Relaxed crystal structures

Pt2CrTiO6 (Cmmm), relaxed in r2SCAN+U:
{"group": "Cmmm", "cell": {"a": 6.278, "b": 11.823, "c": 3.033}, "sites": [["Pt", "4i", 0, 0.2344, 0], ["Cr", "2c", 0.5, 0, 0.5], ["Ti", "2a", 0, 0, 0], ["O", "4g", 0.3009, 0, 0], ["O", "4j", 0, 0.1142, 0.5], ["O", "4j", 0, 0.3388, 0.5]]}

Pt2CrTiO6 (Cmmm), relaxed in r2SCAN+U:
{"group": "Cmmm", "cell": {"a": 7.652, "b": 9.981, "c": 5.926}, "sites": [["Cr", "4e", 0.25, 0.25, 0], ["Ti", "4f", 0.25, 0.25, 0.5], ["Pt", "4k", 0, 0, 0.2477], ["Pt", "4l", 0, 0.5, 0.2492], ["O", "16r", 0.1778, 0.1402, 0.2541], ["O", "4i", 0, 0.3556, 0], ["O", "4j", 0, 0.3547, 0.5]]}

Pt2CrTiO6 (P2/m), relaxed in r2SCAN+U:
{"group": "P2/m", "cell": {"a": 5.196, "b": 3.021, "c": 15.406, "beta": 96.16}, "sites": [["Pt", "1a", 0, 0, 0], ["Pt", "1e", 0.5, 0.5, 0], ["Pt", "1g", 0.5, 0, 0.5], ["Pt", "1f", 0, 0.5, 0.5], ["Cr", "2m", 0.396, 0, 0.1933], ["Ti", "2n", 0.9059, 0.5, 0.209], ["O", "2m", 0.0376, 0, 0.1311], ["O", "2n", 0.5501, 0.5, 0.1311], ["O", "2m", 0.7552, 0, 0.2594], ["O", "2n", 0.2469, 0.5, 0.2557], ["O", "2m", 0.1448, 0, 0.4341], ["O", "2n", 0.6448, 0.5, 0.4342]]}

Pt2CrTiO6 (P31m), relaxed in r2SCAN+U:
{"group": "P31m", "cell": {"a": 5.077, "c": 29.391}, "sites": [["Pt", "3c", 0.3558, 0, 0], ["O", "3c", 0.3337, 0, 0.0686], ["Cr", "3c", 0.6666, 0, 0.1032], ["O", "1a", 0, 0, 0.138], ["O", "2b", "1/3", "2/3", 0.1379], ["Pt", "1a", 0, 0, 0.2064], ["Pt", "2b", "1/3", "2/3", 0.2062], ["O", "1a", 0, 0, 0.2752], ["O", "2b", "1/3", "2/3", 0.2749], ["Cr", "3c", 0.662, 0, 0.3093], ["O", "3c", 0.3101, 0, 0.3459], ["Ti", "1a", 0, 0, 0.3927], ["O", "3c", 0.6695, 0, 0.4244], ["Pt", "2b", "1/3", "2/3", 0.4613], ["O", "3c", 0.3365, 0, 0.4971], ["Ti", "1a", 0, 0, 0.5362], ["O", "3c", 0.6727, 0, 0.5698], ["Pt", "2b", "1/3", "2/3", 0.6062], ["O", "3c", 0.3372, 0, 0.6421], ["Ti", "1a", 0, 0, 0.6807], ["O", "3c", 0.6729, 0, 0.7146], ["Pt", "2b", "1/3", "2/3", 0.7508], ["O", "3c", 0.3382, 0, 0.787], ["Ti", "1a", 0, 0, 0.8262], ["O", "3c", 0.6774, 0, 0.861], ["Ti", "2b", "1/3", "2/3", 0.8955], ["O", "3c", 0.3846, 0, 0.9328]]}

Pt2CrTiO6 (Pm), relaxed in r2SCAN+U:
{"group": "Pm", "cell": {"a": 6.379, "b": 3.043, "c": 44.883, "beta": 91.9}, "sites": [["Cr", "1a", 0, 0, 0], ["Cr", "1b", 0.1177, 0.5, 0.0527], ["Cr", "1b", 0.8822, 0.5, 0.9473], ["Cr", "1a", 0.2371, 0, 0.1056], ["Cr", "1a", 0.7634, 0, 0.8946], ["Cr", "1b", 0.3574, 0.5, 0.1588], ["Cr", "1b", 0.6446, 0.5, 0.8419], ["Cr", "1a", 0.4835, 0, 0.2118], ["Ti", "1a", 0.5192, 0, 0.7861], ["Ti", "1a", -0.0356, 0, 0.2799], ["Ti", "1a", 1.0287, 0, 0.7187], ["Ti", "1a", 0.4738, 0, 0.3536], ["Ti", "1a", 0.5244, 0, 0.6433], ["Ti", "1a", -0.0145, 0, 0.426], ["Ti", "1a", 1.0128, 0, 0.5718], ["Ti", "1a", 0.4993, 0, 0.4986], ["Pt", "1b", 0.4996, 0.5, -0.0001], ["Pt", "1a", 0.6164, 0, 0.0522], ["Pt", "1a", 0.3821, 0, 0.9474], ["Pt", "1b", 0.7352, 0.5, 0.105], ["Pt", "1b", 0.2627, 0.5, 0.8943], ["Pt", "1a", 0.8559, 0, 0.1581], ["Pt", "1a", 0.1443, 0, 0.8417], ["Pt", "1b", -0.041, 0.5, 0.2064], ["Pt", "1b", 1.0412, 0.5, 0.7937], ["Pt", "1b", 0.4619, 0.5, 0.2817], ["Pt", "1b", 0.5312, 0.5, 0.716], ["Pt", "1b", -0.0272, 0.5, 0.3535], ["Pt", "1b", 1.0252, 0.5, 0.645], ["Pt", "1b", 0.4853, 0.5, 0.4265], ["Pt", "1b", 0.513, 0.5, 0.5715], ["Pt", "1b", -0.0006, 0.5, 0.4992], ["O", "1b", 0.1921, 0.5, 0.0104], ["O", "1b", 0.8074, 0.5, 0.9894], ["O", "1a", 0.3097, 0, 0.063], ["O", "1a", 0.6896, 0, 0.9368], ["O", "1a", 0.9248, 0, 0.0421], ["O", "1a", 0.0743, 0, 0.9577], ["O", "1b", 0.4287, 0.5, 0.1158], ["O", "1b", 0.5709, 0.5, 0.8838], ["O", "1b", 0.0438, 0.5, 0.0948], ["O", "1b", 0.9551, 0.5, 0.9049], ["O", "1a", 0.5474, 0, 0.1683], ["O", "1a", 0.4552, 0, 0.8309], ["O", "1a", 0.1633, 0, 0.1476], ["O", "1a", 0.8374, 0, 0.8523], ["O", "1b", 0.6631, 0.5, 0.2169], ["O", "1b", 0.3413, 0.5, 0.7839], ["O", "1b", 0.2788, 0.5, 0.2003], ["O", "1b", 0.723, 0.5, 0.7991], ["O", "1a", -0.0011, 0, 0.2363], ["O", "1a", 0.9977, 0, 0.7618], ["O", "1a", 0.4327, 0, 0.2537], ["O", "1a", 0.5511, 0, 0.7451], ["O", "1a", 0.4796, 0, 0.3104], ["O", "1a", 0.514, 0, 0.6881], ["O", "1b", 0.1534, 0.5, 0.2834], ["O", "1b", 0.839, 0.5, 0.7146], ["O", "1b", 0.7718, 0.5, 0.2794], ["O", "1b", 0.2222, 0.5, 0.7195], ["O", "1a", 0.9611, 0, 0.3249], ["O", "1a", 0.0369, 0, 0.6738], ["O", "1a", -0.0171, 0, 0.3824], ["O", "1a", 1.0149, 0, 0.6161], ["O", "1b", 0.664, 0.5, 0.3549], ["O", "1b", 0.3345, 0.5, 0.6437], ["O", "1b", 0.2822, 0.5, 0.353], ["O", "1b", 0.7153, 0.5, 0.6456], ["O", "1a", 0.4763, 0, 0.398], ["O", "1a", 0.5223, 0, 0.6003], ["O", "1a", 0.4939, 0, 0.4552], ["O", "1a", 0.5043, 0, 0.5431], ["O", "1b", 0.1761, 0.5, 0.427], ["O", "1b", 0.8222, 0.5, 0.5713], ["O", "1b", 0.7947, 0.5, 0.4261], ["O", "1b", 0.2038, 0.5, 0.5724], ["O", "1a", 0.9911, 0, 0.4705], ["O", "1a", 0.0077, 0, 0.528], ["O", "1b", 0.69, 0.5, 0.4996], ["O", "1b", 0.3088, 0.5, 0.4989]]}

Pt2CrTiO6 (Pm), relaxed in r2SCAN+U:
{"group": "Pm", "cell": {"a": 6.379, "b": 3.043, "c": 11.206, "beta": 95.6}, "sites": [["Cr", "1a", 0, 0, 0], ["Cr", "1b", 0.9185, 0.5, 0.2128], ["Ti", "1b", 0.0802, 0.5, 0.7739], ["Ti", "1b", 0.5012, 0.5, 0.4909], ["Pt", "1a", 0.0026, 0, 0.4928], ["Pt", "1b", 0.5005, 0.5, -0.003], ["Pt", "1a", 0.4385, 0, 0.1955], ["Pt", "1a", 0.5652, 0, 0.796], ["O", "1b", 0.8181, 0.5, 0.0384], ["O", "1b", 0.1805, 0.5, 0.9528], ["O", "1a", 0.7449, 0, 0.236], ["O", "1a", 0.2549, 0, 0.7612], ["O", "1a", 0.1132, 0, 0.1672], ["O", "1a", 0.8866, 0, 0.8235], ["O", "1b", 0.4279, 0.5, 0.3174], ["O", "1b", 0.5803, 0.5, 0.6739], ["O", "1b", 0.0158, 0.5, 0.382], ["O", "1b", 1.0024, 0.5, 0.6095], ["O", "1a", 0.3148, 0, 0.5092], ["O", "1a", 0.6914, 0, 0.4827]]}

Pt2CrTiO6 (Cmmm), relaxed in r2SCAN+U:
{"group": "Cmmm", "cell": {"a": 7.431, "b": 10.445, "c": 5.78}, "sites": [["Cr", "4e", 0.25, 0.25, 0], ["Ti", "4f", 0.25, 0.25, 0.5], ["Pt", "4k", 0, 0, 0.2461], ["Pt", "2b", 0.5, 0, 0], ["Pt", "2c", 0.5, 0, 0.5], ["O", "16r", 0.1871, 0.1332, 0.2515], ["O", "4i", 0, 0.3168, 0], ["O", "4j", 0, 0.3151, 0.5]]}

PtTiO4 (P-31m), no spin, relaxed in r2SCAN+U:
{"group": "P-31m", "cell": {"a": 5.068, "c": 16.996}, "sites": [["Ti", "2c", "1/3", "2/3", 0], ["Ti", "2e", 0, 0, 0.1237], ["Ti", "2e", 0, 0, 0.3749], ["Pt", "4h", "1/3", "2/3", 0.2499], ["Pt", "2d", "1/3", "2/3", 0.5], ["O", "6k", 0.3334, 0, 0.0602], ["O", "6k", 0.6685, 0, 0.1874], ["O", "6k", 0.3322, 0, 0.3124], ["O", "6k", 0.6681, 0, 0.4375]]}

Pt2CrTiO6 (P-1), relaxed in r2SCAN+U:
{"group": "P-1", "cell": {"a": 5.085, "b": 5.695, "c": 29.92, "alpha": 90.42, "beta": 89.98, "gamma": 89.58}, "sites": [["Cr", "2i", 0.2507, 0.1278, 0.0001], ["Cr", "2i", 0.2503, 0.6292, 0], ["O", "2i", 0.4213, 0.8779, 0.0351], ["O", "2i", 0.4192, 0.3794, 0.0345], ["O", "2i", 0.9215, 0.1221, 0.0351], ["O", "2i", 0.9206, 0.6231, 0.0342], ["Pt", "2i", 0.4282, 0.8825, 0.1031], ["Pt", "2i", 0.4145, 0.3767, 0.1019], ["Pt", "2i", 0.9247, 0.123, 0.1022], ["Pt", "2i", 0.9131, 0.63, 0.1013], ["O", "2i", 0.4348, 0.8952, 0.1701], ["O", "2i", 0.4058, 0.3626, 0.1682], ["O", "2i", 0.9282, 0.1203, 0.1702], ["O", "2i", 0.9102, 0.6386, 0.1672], ["Cr", "2i", 0.755, 0.8712, 0.2063], ["Ti", "2i", 0.2582, 0.1112, 0.2087], ["Ti", "2i", 0.735, 0.3974, 0.1922], ["O", "2i", 0.094, 0.8724, 0.2404], ["O", "2i", 0.0573, 0.3727, 0.2417], ["O", "2i", 0.5926, 0.1398, 0.2384], ["O", "2i", 0.5956, 0.6017, 0.2412], ["Cr", "2i", 0.7515, 0.3557, 0.2843], ["Ti", "2i", 0.2404, 0.6333, 0.2802], ["O", "2i", 0.4147, 0.8727, 0.3178], ["O", "2i", 0.4106, 0.3823, 0.3121], ["O", "2i", 0.917, 0.1102, 0.3187], ["O", "2i", 0.9301, 0.6144, 0.3134], ["Pt", "2i", 0.7532, 0.8522, 0.3538], ["Pt", "2i", 0.2519, 0.1415, 0.3532], ["O", "2i", 0.0746, 0.9012, 0.3911], ["O", "2i", 0.0733, 0.3996, 0.3884], ["O", "2i", 0.5738, 0.0957, 0.391], ["O", "2i", 0.5737, 0.5936, 0.3883], ["Pt", "2i", 0.7526, 0.353, 0.426], ["Pt", "2i", 0.2523, 0.6426, 0.4259], ["O", "2i", 0.4255, 0.8816, 0.4667], ["O", "2i", 0.4122, 0.3774, 0.4603], ["O", "2i", 0.9249, 0.1159, 0.4669], ["O", "2i", 0.9122, 0.6199, 0.4602], ["Ti", "2i", 0.2495, 0.142, 0.4999]]}

Pt2CrTiO6 (C2/m), relaxed in r2SCAN+U:
{"group": "C2/m", "cell": {"a": 12.155, "b": 3.084, "c": 11.55, "beta": 94.98}, "sites": [["Pt", "4i", 0.0803, 0, 0.4341], ["Pt", "4i", 0.3526, 0, 0.3084], ["Cr", "4i", 0.3861, 0, 0.8042], ["Ti", "4i", 0.1309, 0, 0.9608], ["O", "4i", 0.0412, 0, 0.1013], ["O", "4i", 0.1872, 0, 0.2827], ["O", "4i", 0.2989, 0, 0.9349], ["O", "4i", 0.3452, 0, 0.479], ["O", "4i", 0.3723, 0, 0.1377], ["O", "4i", 0.4826, 0, 0.6675]]}
